Relaxed surfaces of LaCuSn2Rh (P4/nmm)

Miller indices refer to the conventional cell with roughly a = 4.5 Å, c = 10.5 Å. A slab's termination, or an adsorbate's site, needn't be the most stable one. Unless it was free, the lattice is the bulk crystal's, which may come from another functional.

A (112) slab (6 Cu, 6 La, 6 Rh and 12 Sn atoms), relaxed in RPBE with the first 18 atoms held:
30
Lattice="6.5197 0 0 0 12.5634 0 0 0 22.5815" pbc="T T F"
Sn 0 11.049 6.442
Sn 1.616 2.787 7.129
Sn 4.904 2.787 7.129
Cu 1.914 9.343 7.134
Cu 4.606 9.343 7.134
Rh 0 4.927 7.38
La 3.26 12.303 7.398
La 3.26 5.931 7.562
Sn 0 7.535 7.839
Rh 0 0.722 7.907
Rh 3.26 3.22 9.357
Sn 3.26 9.515 9.364
Sn 1.63 1.207 10.041
Sn 4.89 1.207 10.041
Cu 1.63 7.488 10.041
Cu 4.89 7.488 10.041
La 0 10.572 10.006
La 0 4.404 10.075
Sn 3.26 5.506 10.746
Rh 3.26 11.748 10.764
Rh 0 1.7 12.172
Sn 0 7.444 12.246
La 3.26 9.05 12.524
La 3.26 2.681 12.677
Rh 0 10.054 12.703
Cu 1.913 5.641 12.974
Cu 4.606 5.641 12.974
Sn 1.608 12.199 12.967
Sn 4.912 12.199 12.967
Sn 0 3.931 13.644

A (112) slab with H added as an adsorbate (6 Cu, 1 H, 6 La, 6 Rh and 12 Sn atoms), relaxed in RPBE with the first 18 atoms held:
31
Lattice="6.5197 0 0 0 12.5634 0 0 0 22.5815" pbc="T T F"
Sn 0 11.049 6.442
Sn 1.616 2.787 7.129
Sn 4.904 2.787 7.129
Cu 1.914 9.343 7.134
Cu 4.606 9.343 7.134
Rh 0 4.927 7.38
La 3.26 12.303 7.398
La 3.26 5.931 7.562
Sn 0 7.535 7.839
Rh 0 0.722 7.907
Rh 3.26 3.22 9.357
Sn 3.26 9.515 9.364
Sn 1.63 1.207 10.041
Sn 4.89 1.207 10.041
Cu 1.63 7.488 10.041
Cu 4.89 7.488 10.041
La 0 10.572 10.006
La 0 4.404 10.075
Sn 3.26 5.482 10.736
Rh 3.26 11.754 10.757
Rh 0 1.747 12.166
Sn 0 7.491 12.23
La 3.26 9.014 12.567
La 3.26 2.708 12.658
Rh 0 10.101 12.69
Sn 1.614 12.237 12.953
Sn 4.906 12.237 12.953
Cu 1.987 5.821 13.061
Cu 4.532 5.821 13.061
Sn 0 4.096 13.513
H 3.26 6.738 13.794

A (112) slab with H added as an adsorbate (6 Cu, 1 H, 6 La, 6 Rh and 12 Sn atoms), relaxed in RPBE with the first 18 atoms held:
31
Lattice="6.5197 0 0 0 12.5634 0 0 0 22.5815" pbc="T T F"
Sn 0 11.049 6.442
Sn 1.616 2.787 7.129
Sn 4.904 2.787 7.129
Cu 1.914 9.343 7.134
Cu 4.606 9.343 7.134
Rh 0 4.927 7.38
La 3.26 12.303 7.398
La 3.26 5.931 7.562
Sn 0 7.535 7.839
Rh 0 0.722 7.907
Rh 3.26 3.22 9.357
Sn 3.26 9.515 9.364
Sn 1.63 1.207 10.041
Sn 4.89 1.207 10.041
Cu 1.63 7.488 10.041
Cu 4.89 7.488 10.041
La 0 10.572 10.006
La 0 4.404 10.075
Sn 3.282 5.506 10.724
Rh 3.251 11.745 10.742
Rh 0.009 1.684 12.171
Sn 6.493 7.559 12.222
La 3.285 9.062 12.557
La 3.294 2.699 12.682
Cu 1.871 5.675 12.892
Cu 4.625 5.683 12.949
Sn 1.631 12.204 12.923
Sn 4.935 12.15 12.919
Rh 0.107 10.032 13.138
Sn 0.006 3.942 13.598
H 1.296 9.255 13.981

A (112) slab with H added as an adsorbate (6 Cu, 1 H, 6 La, 6 Rh and 12 Sn atoms), relaxed in RPBE with the first 18 atoms held:
31
Lattice="6.5197 0 0 0 12.5634 0 0 0 22.5815" pbc="T T F"
Sn 0 11.049 6.442
Sn 1.616 2.787 7.129
Sn 4.904 2.787 7.129
Cu 1.914 9.343 7.134
Cu 4.606 9.343 7.134
Rh 0 4.927 7.38
La 3.26 12.303 7.398
La 3.26 5.931 7.562
Sn 0 7.535 7.839
Rh 0 0.722 7.907
Rh 3.26 3.22 9.357
Sn 3.26 9.515 9.364
Sn 1.63 1.207 10.041
Sn 4.89 1.207 10.041
Cu 1.63 7.488 10.041
Cu 4.89 7.488 10.041
La 0 10.572 10.006
La 0 4.404 10.075
Sn 3.26 5.5 10.74
Rh 3.26 11.751 10.693
Sn 0 7.411 12.233
Rh 0 1.666 12.296
La 3.26 8.975 12.517
La 3.26 2.698 12.673
Rh 0 10.005 12.743
Sn 1.646 12.108 12.912
Sn 4.873 12.108 12.912
Cu 1.952 5.638 12.988
Cu 4.568 5.638 12.988
Sn 0 4.038 13.696
H 0 1.674 13.912
